Relaxed surfaces of Zr2CrAl3 (R-3m)

Miller indices refer to the conventional cell with roughly a = 5.3 Å, c = 13.1 Å. A slab's termination, or an adsorbate's site, needn't be the most stable one. Unless it was free, the lattice is the bulk crystal's, which may come from another functional.

A (10-11) slab (18 Al, 6 Cr and 12 Zr atoms), relaxed in r2SCAN with the first 12 atoms held:
36
Lattice="5.3502 0 0 0 9.1001 0 0 0 26.4521" pbc="T T F"
Cr 0 0 11.858
Al 1.338 2.275 11.858
Al 4.013 2.275 11.858
Cr 2.675 4.55 11.858
Al 1.338 6.825 11.858
Al 4.013 6.825 11.858
Zr 0 4.497 13.481
Zr 2.675 9.047 13.481
Al 0 1.489 14.037
Al 2.675 6.039 14.037
Zr 2.675 3.03 14.594
Zr 0 7.58 14.594
Al 1.323 3.762 7.483
Al 4.027 3.762 7.483
Al 1.352 8.312 7.483
Al 3.998 8.312 7.483
Cr 2.675 1.465 7.643
Cr 0 6.015 7.643
Zr 0 1.499 9.081
Zr 2.675 6.049 9.081
Al 2.675 3.083 9.672
Al 0 7.633 9.672
Zr 2.675 0.053 10.22
Zr 0 4.603 10.22
Al 1.348 0.701 16.249
Al 4.003 0.701 16.249
Cr 0 2.979 16.219
Al 1.327 5.251 16.249
Al 4.023 5.251 16.249
Cr 2.675 7.529 16.219
Zr 2.675 2.962 17.738
Zr 0 7.512 17.738
Al 0 4.502 18.583
Al 2.675 9.052 18.583
Zr 0 1.491 18.739
Zr 2.675 6.041 18.739

A (02-21) slab (36 Al, 12 Cr and 24 Zr atoms, net moment 1.1 μB), relaxed in r2SCAN:
72
Lattice="5.3502 0 0 0 17.3961 0 0 0 28.6793" pbc="T T F"
Cr 0 4.84 7.733
Al 0 7.294 8.464
Zr 2.675 8.818 8.541
Zr 0 0 8.562
Al 1.317 2.738 8.601
Al 4.034 2.738 8.601
Al 2.675 15.747 8.581
Al 1.376 11.567 8.664
Al 3.975 11.567 8.664
Zr 2.675 5.546 8.984
Zr 0 14.301 9.046
Cr 2.675 0.809 9.777
Cr 0 9.546 9.801
Zr 0 4.817 10.606
Zr 2.675 13.506 10.642
Al 2.675 3.203 10.882
Al 1.332 7.545 10.869
Al 4.018 7.545 10.869
Al 0 11.941 10.904
Al 1.349 16.226 10.909
Al 4.001 16.226 10.909
Zr 0 1.581 11.214
Zr 2.675 10.295 11.22
Cr 2.675 5.579 12.046
Cr 0 14.287 12.102
Zr 2.675 0.878 12.922
Zr 0 9.577 12.921
Al 1.336 3.608 13.179
Al 4.014 3.608 13.179
Al 2.675 7.955 13.188
Al 1.339 12.312 13.203
Al 4.011 12.312 13.203
Al 0 16.66 13.211
Zr 0 6.356 13.471
Zr 2.675 15.063 13.508
Cr 0 1.645 14.34
Cr 2.675 10.344 14.34
Zr 2.675 5.624 15.171
Zr 0 14.331 15.208
Al 0 4.027 15.468
Al 1.339 8.375 15.476
Al 4.011 8.375 15.476
Al 2.675 12.732 15.492
Al 1.336 17.079 15.5
Al 4.014 17.079 15.5
Zr 2.675 2.413 15.757
Zr 0 11.11 15.758
Cr 0 6.4 16.578
Cr 2.675 15.108 16.633
Zr 0 1.71 17.466
Zr 2.675 10.392 17.459
Al 2.675 0.088 17.798
Al 1.349 4.461 17.771
Al 4.001 4.461 17.771
Al 0 8.746 17.776
Al 1.332 13.142 17.81
Al 4.018 13.142 17.81
Zr 2.675 7.181 18.037
Zr 0 15.87 18.073
Cr 2.675 2.482 18.902
Cr 0 11.141 18.879
Zr 0 6.386 19.633
Zr 2.675 15.141 19.695
Al 1.376 9.121 20.015
Al 3.975 9.121 20.015
Al 1.317 0.553 20.079
Al 4.034 0.553 20.079
Zr 0 3.291 20.117
Al 2.675 4.94 20.098
Zr 2.675 11.869 20.138
Al 0 13.393 20.215
Cr 0 15.847 20.946

A (01-12) slab (18 Al, 6 Cr and 12 Zr atoms), relaxed in r2SCAN with the first 12 atoms held:
36
Lattice="5.3502 0 0 0 10.5564 0 0 0 25.312" pbc="T T F"
Zr 2.675 1.455 11.257
Zr 2.675 6.733 11.257
Al 1.338 4.14 12.176
Al 4.013 4.14 12.176
Al 1.338 9.418 12.176
Al 4.013 9.418 12.176
Zr 0 1.547 13.096
Zr 0 6.825 13.096
Al 2.675 0.218 14.055
Cr 2.675 2.857 14.055
Al 2.675 5.496 14.055
Cr 2.675 8.135 14.055
Zr 0 4.13 7.73
Zr 0 9.408 7.73
Al 1.365 1.495 8.366
Al 3.986 1.495 8.366
Al 1.365 6.773 8.366
Al 3.986 6.773 8.366
Zr 2.675 4.13 9.323
Zr 2.675 9.409 9.323
Cr 0 0.125 10.276
Al 0 2.758 10.29
Cr 0 5.403 10.276
Al 0 8.036 10.29
Zr 0 4.164 15.037
Zr 0 9.442 15.037
Al 1.331 1.582 15.917
Al 4.019 1.582 15.917
Al 1.331 6.86 15.917
Al 4.019 6.86 15.917
Zr 2.675 4.132 16.804
Zr 2.675 9.41 16.804
Cr 0 0.211 17.741
Cr 0 5.489 17.741
Al 0 2.922 17.83
Al 0 8.2 17.83

A (11-23) slab (30 Al, 10 Cr and 20 Zr atoms, net moment 0.9 μB), relaxed in r2SCAN:
60
Lattice="9.2668 0 0 3.0889 10.0943 0 0 0 26.3422" pbc="T T F"
Al 4.652 8.308 7.663
Al 5.242 2.518 8.531
Zr 7.65 4.5 8.508
Al 2.35 7.508 8.528
Zr 9.227 9.632 8.5
Al 0.857 2.436 8.6
Al 6.889 7.528 8.557
Cr 1.568 4.918 8.738
Cr 12.311 10.018 8.703
Zr 3.082 0.367 8.979
Zr 4.677 5.469 9.004
Al 7.685 1.816 9.729
Al 9.251 6.835 9.687
Zr 3.087 3.18 10.648
Zr 4.645 8.234 10.702
Al 0.765 1.118 10.903
Al 5.38 1.137 10.867
Cr 6.184 3.637 10.892
Al 2.341 6.178 10.88
Al 6.942 6.171 10.893
Cr 7.749 8.683 10.868
Zr 9.221 4.042 11.131
Zr 10.772 9.089 11.102
Al 3.093 0.388 12.034
Al 4.641 5.443 12.042
Zr 7.713 1.777 12.916
Zr 9.254 6.823 12.875
Cr 1.544 2.211 13.171
Al 2.317 4.728 13.156
Al 6.948 4.733 13.182
Cr 3.089 7.259 13.171
Al 3.861 9.789 13.186
Al 8.496 9.784 13.16
Zr 4.642 2.645 13.426
Zr 6.19 7.694 13.467
Al 9.262 4.035 14.309
Al 10.804 9.075 14.3
Zr 3.134 0.381 15.211
Zr 4.672 5.428 15.24
Cr 6.172 0.786 15.45
Al 2.324 3.305 15.439
Al 8.503 8.346 15.45
Al 6.976 3.286 15.475
Cr 7.696 5.834 15.474
Al 3.837 8.34 15.463
Zr 10.8 6.283 15.64
Zr 9.269 1.243 15.694
Al 4.671 2.607 16.613
Al 6.194 7.682 16.655
Zr 10.768 9.049 17.338
Zr 9.274 4.056 17.363
Cr 3.134 4.499 17.639
Cr 4.61 9.599 17.604
Al 2.232 1.987 17.742
Al 7.114 1.904 17.811
Zr 6.217 4.885 17.842
Al 3.828 7.009 17.815
Al 8.555 6.989 17.785
Zr 7.795 10.017 17.834
Al 10.793 6.209 18.679

A (11-20) slab (24 Al, 8 Cr and 16 Zr atoms), relaxed in r2SCAN with the first 24 atoms held:
48
Lattice="9.1001 0 0 -3.1455 8.7166 0 0 0 24.3628" pbc="T T F"
Cr 0 0 10.175
Zr 4.497 1.623 10.175
Al 1.489 2.179 10.175
Zr 7.58 2.736 10.175
Cr 2.977 4.358 10.175
Zr -1.626 5.981 10.175
Al 4.466 6.537 10.175
Zr 1.458 7.094 10.175
Al 2.275 0 11.513
Al 6.825 0 11.513
Al 0.702 4.358 11.513
Al 5.252 4.358 11.513
Cr 4.55 0 12.85
Zr -0.053 1.623 12.85
Al 6.039 2.179 12.85
Zr 3.03 2.736 12.85
Cr -1.573 4.358 12.85
Zr 2.924 5.981 12.85
Al -0.084 6.537 12.85
Zr 6.008 7.094 12.85
Al 2.275 0 14.188
Al 6.825 0 14.188
Al 0.702 4.358 14.188
Al 5.252 4.358 14.188
Al 6.039 2.179 7.447
Al -0.084 6.537 7.447
Cr 4.55 0 7.596
Cr -1.573 4.358 7.596
Zr -0.102 1.629 7.73
Zr 3.079 2.729 7.73
Zr 2.876 5.988 7.73
Zr 6.056 7.087 7.73
Al 2.238 0.025 8.752
Al 0.739 4.334 8.752
Al 5.215 4.383 8.752
Al 3.717 8.692 8.752
Cr 0 0 15.521
Zr 4.478 1.635 15.49
Zr 7.6 2.723 15.49
Cr 2.977 4.358 15.521
Zr -1.645 5.994 15.49
Zr 1.477 7.081 15.49
Al 1.489 2.179 15.75
Al 4.466 6.537 15.75
Al 6.68 0.233 16.77
Al 5.398 4.126 16.77
Al 0.557 4.591 16.77
Al -0.725 8.484 16.77

A (21-31) slab (36 Al, 12 Cr and 24 Zr atoms, net moment 1.1 μB), relaxed in r2SCAN:
72
Lattice="10.5564 0 0 -2.4216 11.5844 0 0 0 25.4112" pbc="T T F"
Al -1.051 9.58 7.659
Zr 4.081 4.521 8.004
Zr 9.411 4.516 8.013
Al 3.98 1.334 8.332
Al 9.239 1.382 8.346
Al 2.778 7.27 8.301
Al 8.08 7.311 8.264
Cr 0.137 7.26 8.448
Cr 5.408 7.227 8.478
Zr 1.5 9.999 9.078
Zr 6.882 10.045 9.087
Al 1.476 5.175 9.214
Al 6.772 5.156 9.155
Zr 1.289 0.271 9.472
Zr 6.619 0.368 9.544
Al 4.122 8.904 9.966
Al 0.089 2.979 10.112
Cr 2.739 3.026 10.099
Al 5.355 2.996 10.116
Cr 8.011 3.031 10.111
Al -1.162 8.803 10.137
Zr -1.128 5.718 10.729
Zr 4.143 5.713 10.724
Al 3.971 0.877 10.945
Al 9.277 0.887 10.967
Zr 1.472 7.641 11.21
Zr 6.74 7.644 11.191
Al 1.438 4.552 11.849
Al 6.724 4.564 11.826
Al 0.2 10.35 11.836
Cr 2.852 10.343 11.799
Al 5.483 10.348 11.811
Cr 8.112 10.325 11.864
Zr 6.671 1.487 12.443
Zr 1.392 1.492 12.458
Al 4.136 8.214 12.655
Al -1.134 8.211 12.757
Zr 4.031 3.348 12.953
Zr 9.308 3.353 12.969
Cr 5.446 6.099 13.547
Al 3.985 0.288 13.562
Al 9.256 0.276 13.585
Cr 0.15 6.082 13.612
Al 2.802 6.075 13.575
Al 8.075 6.076 13.6
Zr 1.53 8.784 14.202
Zr 6.818 8.781 14.221
Al 6.703 3.953 14.445
Al 1.452 3.964 14.466
Zr -1.142 10.712 14.687
Zr 4.13 10.707 14.682
Al 0.068 1.844 15.295
Cr 2.684 1.814 15.313
Cr 7.969 1.809 15.3
Al 5.334 1.861 15.299
Al 4.163 7.621 15.274
Al -1.121 7.52 15.445
Zr 9.36 4.472 15.867
Zr 4.134 4.569 15.939
Al 1.525 11.249 16.198
Zr 1.501 6.426 16.333
Zr 6.676 6.379 16.324
Al 6.786 11.269 16.256
Cr 8.15 9.198 16.933
Cr 2.864 9.165 16.963
Al 1.443 3.506 17.079
Al 6.741 3.458 17.065
Al 5.478 9.113 17.147
Al 0.224 9.154 17.111
Zr 1.342 0.32 17.407
Zr 6.569 0.325 17.398
Al 4.052 6.844 17.753

A (12-32) slab (42 Al, 14 Cr and 28 Zr atoms, net moment 1.6 μB), relaxed in r2SCAN with the first 32 atoms held:
84
Lattice="9.1001 0 0 3.1455 13.8014 0 0 0 26.8267" pbc="T T F"
Zr 7.642 4.48 11.31
Zr 4.665 11.381 11.31
Al 5.421 6.542 11.724
Al 9.971 6.542 11.724
Al 6.993 13.443 11.724
Al 11.543 13.443 11.724
Zr 6.176 1.703 12.137
Zr 3.199 8.604 12.137
Al 9.184 2.055 12.569
Cr 3.146 5.505 12.569
Al 6.207 8.956 12.569
Cr 9.268 12.406 12.569
Zr 3.092 2.406 13
Zr 9.215 9.307 13
Al 5.421 4.468 13.413
Al 9.971 4.468 13.413
Al 6.993 11.369 13.413
Al 11.543 11.369 13.413
Zr 7.749 6.53 13.827
Zr 4.771 13.431 13.827
Cr 7.696 3.431 14.258
Al 1.657 6.882 14.258
Cr 4.718 10.332 14.258
Al 7.78 13.782 14.258
Zr 7.642 0.332 14.689
Zr 4.665 7.233 14.689
Al 0.87 2.394 15.103
Al 5.421 2.394 15.103
Al 2.443 9.295 15.103
Al 6.993 9.295 15.103
Zr 3.199 4.456 15.516
Zr 9.321 11.357 15.516
Al 7.777 1.177 7.602
Cr 7.761 11.627 7.666
Zr 1.565 1.689 8.143
Zr 7.798 8.7 8.143
Al 5.415 10.659 8.278
Al 10.098 10.787 8.271
Al 8.468 3.728 8.365
Al 3.786 3.993 8.397
Zr 6.236 5.759 8.901
Zr 3.238 12.747 8.857
Al 9.2 6.12 9.133
Cr 6.14 2.758 9.195
Al 6.159 13.069 9.164
Cr 3.2 9.694 9.306
Zr 9.237 13.491 9.624
Zr 3.142 6.55 9.733
Al 5.443 8.562 9.92
Al 3.85 1.74 10.024
Al 10.005 8.614 10.023
Al 8.41 1.713 10.065
Zr 1.632 3.777 10.414
Zr 7.764 10.66 10.443
Cr 1.595 0.67 10.88
Al 4.622 4.132 10.884
Cr 7.703 7.58 10.857
Al 10.728 11.062 10.866
Cr 3.119 1.354 15.929
Al 6.233 4.782 15.951
Cr 9.267 8.267 15.98
Al 3.239 11.699 15.969
Zr 9.216 5.165 16.419
Zr 6.215 12.073 16.384
Al 0.859 0.319 16.83
Al 5.377 0.323 16.773
Al 6.969 7.201 16.782
Al 2.444 7.266 16.899
Zr 4.762 9.309 17.132
Zr 7.689 2.338 17.162
Cr 4.693 6.141 17.601
Cr 10.785 13.111 17.576
Al 1.658 2.798 17.655
Al 7.842 9.662 17.71
Zr 10.758 10.072 17.906
Zr 4.602 3.118 17.978
Al 7.036 4.938 18.455
Al 2.376 5.143 18.462
Zr 9.181 7.136 18.648
Al 3.87 11.967 18.572
Al 8.596 12.122 18.565
Zr 3.138 0.296 18.725
Cr 6.208 11.142 19.107
Al 6.054 0.92 19.196

A (01-12) slab (36 Al, 12 Cr and 24 Zr atoms), relaxed in r2SCAN:
72
Lattice="10.5564 0 0 0 10.7004 0 0 0 26.2712" pbc="T T F"
Al 0.091 8.027 7.516
Al 5.37 8.027 7.516
Cr 2.809 8.027 7.614
Cr 8.087 8.027 7.614
Zr 4.134 5.415 8.568
Zr 9.412 5.415 8.568
Zr 4.136 10.633 8.568
Zr 9.414 10.633 8.568
Al 1.487 1.38 9.315
Al 6.765 1.38 9.315
Al 1.486 3.969 9.309
Al 6.764 3.969 9.309
Al 1.421 6.674 9.4
Al 6.699 6.674 9.4
Al 1.423 9.375 9.404
Al 6.701 9.375 9.404
Zr 4.153 2.673 10.277
Zr 9.431 2.673 10.277
Zr 4.125 8.029 10.297
Zr 9.403 8.029 10.297
Al 2.782 0.037 11.237
Al 8.06 0.037 11.237
Al 2.787 5.312 11.229
Al 8.065 5.312 11.229
Cr 0.141 0.007 11.257
Cr 5.419 0.007 11.257
Cr 0.145 5.342 11.26
Cr 5.423 5.342 11.26
Zr 1.464 2.676 12.205
Zr 6.742 2.676 12.205
Zr 1.455 8.025 12.255
Zr 6.733 8.025 12.255
Al 4.14 1.338 13.136
Al 9.418 1.338 13.136
Al 4.142 4 13.128
Al 9.42 4 13.128
Al 4.14 6.688 13.136
Al 9.418 6.688 13.136
Al 4.138 9.376 13.143
Al 9.416 9.376 13.143
Zr 1.546 5.351 14.016
Zr 6.825 5.351 14.016
Zr 1.537 10.699 14.067
Zr 6.816 10.699 14.067
Al 0.22 2.638 15.034
Al 5.498 2.638 15.034
Cr 2.861 2.668 15.014
Cr 8.139 2.668 15.014
Cr 2.857 8.033 15.011
Cr 8.135 8.033 15.011
Al 0.215 8.063 15.042
Al 5.493 8.063 15.042
Zr 4.127 0.002 15.994
Zr 9.405 0.002 15.994
Zr 4.155 5.347 15.974
Zr 9.433 5.347 15.974
Al 1.579 4.001 16.867
Al 6.857 4.001 16.867
Al 1.581 6.701 16.871
Al 6.859 6.701 16.871
Al 1.515 1.295 16.956
Al 6.793 1.295 16.956
Al 1.516 9.407 16.962
Al 6.794 9.407 16.962
Zr 4.144 2.742 17.703
Zr 9.422 2.742 17.703
Zr 4.146 7.961 17.703
Zr 9.424 7.961 17.703
Cr 0.193 5.348 18.657
Cr 5.471 5.348 18.657
Al 2.91 5.349 18.755
Al 8.188 5.349 18.755
